Relaxed structures from a DFT study of the (20-21)[1-210] symmetric tilt grain boundary in hcp Hf

They can include metastable forms and reference structures, such as a clean host or a free molecule. Learned potentials proposed many of the starting structures, and made any amorphous part.

One form of the boundary (Hf40), relaxed in r2SCAN:
{"group": "P2_1/c", "cell": {"a": 3.198, "b": 26.702, "c": 10.588, "beta": 98.69}, "sites": [["Hf", "4e", 0.0242, 0.5785, 0.5705], ["Hf", "4e", 0.0999, 0.1215, 0.2098], ["Hf", "4e", 0.1076, 0.6694, 0.7529], ["Hf", "4e", 0.1625, 0.2241, 0.5351], ["Hf", "4e", 0.1904, 0.0289, 0.3946], ["Hf", "4e", 0.2869, 0.6277, 0.0379], ["Hf", "4e", 0.3428, 0.0705, 0.6744], ["Hf", "4e", 0.4341, 0.5215, 0.3602], ["Hf", "4e", 0.462, 0.6775, 0.5015], ["Hf", "4e", 0.4671, 0.7259, 0.2149]]}

One form of the boundary (Hf40), relaxed in r2SCAN:
{"group": "P2_1/c", "cell": {"a": 3.198, "b": 26.702, "c": 10.588, "beta": 98.69}, "sites": [["Hf", "4e", 0.0242, 0.0785, 0.5705], ["Hf", "4e", 0.0999, 0.6215, 0.2098], ["Hf", "4e", 0.1076, 0.1694, 0.7529], ["Hf", "4e", 0.1624, 0.7241, 0.5351], ["Hf", "4e", 0.1904, 0.5289, 0.3946], ["Hf", "4e", 0.2869, 0.1277, 0.0379], ["Hf", "4e", 0.3428, 0.5705, 0.6744], ["Hf", "4e", 0.4341, 0.0215, 0.3602], ["Hf", "4e", 0.462, 0.1775, 0.5015], ["Hf", "4e", 0.4671, 0.2259, 0.2149]]}

One form of the boundary (Hf40), relaxed in r2SCAN:
{"group": "C222_1", "cell": {"a": 3.198, "b": 20.932, "c": 26.781}, "sites": [["Hf", "4b", 0, 0.0169, 0.75], ["Hf", "4b", 0, 0.3556, 0.25], ["Hf", "8c", 0.0855, 0.115, 0.6524], ["Hf", "8c", 0.0977, 0.4891, 0.6449], ["Hf", "8c", 0.103, 0.4189, 0.4463], ["Hf", "8c", 0.1064, 0.0467, 0.4543], ["Hf", "8c", 0.109, 0.2792, 0.4039], ["Hf", "8c", 0.1146, 0.1862, 0.4963], ["Hf", "8c", 0.1233, 0.2552, 0.6952], ["Hf", "8c", 0.1236, 0.3486, 0.6032], ["Hf", "8c", 0.1601, 0.1152, 0.3015]]}

One form of the boundary (Hf40), relaxed in r2SCAN:
{"group": "C222_1", "cell": {"a": 3.198, "b": 20.932, "c": 26.782}, "sites": [["Hf", "4b", 0, 0.1444, 0.25], ["Hf", "4b", 0, 0.4831, 0.75], ["Hf", "8c", 0.0849, 0.385, 0.8476], ["Hf", "8c", 0.097, 0.0109, 0.8551], ["Hf", "8c", 0.1023, 0.0811, 0.0537], ["Hf", "8c", 0.1057, 0.4533, 0.0457], ["Hf", "8c", 0.1083, 0.2208, 0.0961], ["Hf", "8c", 0.1138, 0.3138, 0.0037], ["Hf", "8c", 0.1224, 0.2448, 0.8049], ["Hf", "8c", 0.1228, 0.1514, 0.8968], ["Hf", "8c", 0.1594, 0.3849, 0.1985]]}

The cleaved cell (Hf40, net moment 0.1 μB), relaxed in r2SCAN:
40
Lattice="3.1985 0 0 -1.5992 10.4662 0 0 0 39.7018" pbc="T T F"
Hf 1.181 8.488 7.198
Hf -0.419 5.949 7.353
Hf -0.419 2.976 8.405
Hf 1.182 0.278 8.69
Hf -0.418 7.862 9.75
Hf 1.18 5.204 9.89
Hf 1.179 2.272 10.994
Hf 1.183 10.049 11.306
Hf 1.184 7.11 12.401
Hf -0.424 4.433 12.596
Hf 2.782 1.531 13.707
Hf -0.408 9.308 13.952
Hf -0.423 6.382 15.08
Hf 1.16 3.721 15.269
Hf 1.189 0.796 16.379
Hf 1.218 8.578 16.622
Hf 1.166 5.653 17.763
Hf 2.721 3.004 17.907
Hf 2.822 0.052 19.019
Hf -0.301 7.87 19.26
Hf 0.883 2.234 20.478
Hf -0.679 4.869 20.506
Hf 1.662 7.454 21.895
Hf 0.082 10.083 21.851
Hf 2.102 2.608 23.119
Hf 0.413 5.268 23.361
Hf 0.324 8.223 24.48
Hf 0.367 0.395 24.62
Hf 0.415 3.328 25.758
Hf 1.985 6.018 26.008
Hf -1.239 8.921 27.118
Hf 1.977 1.126 27.29
Hf 1.992 4.064 28.399
Hf 0.381 6.751 28.709
Hf 0.377 9.684 29.813
Hf 0.383 1.873 29.947
Hf 0.385 4.759 31.019
Hf 1.98 7.455 31.31
Hf -1.22 10.432 32.352
Hf 1.98 2.503 32.503
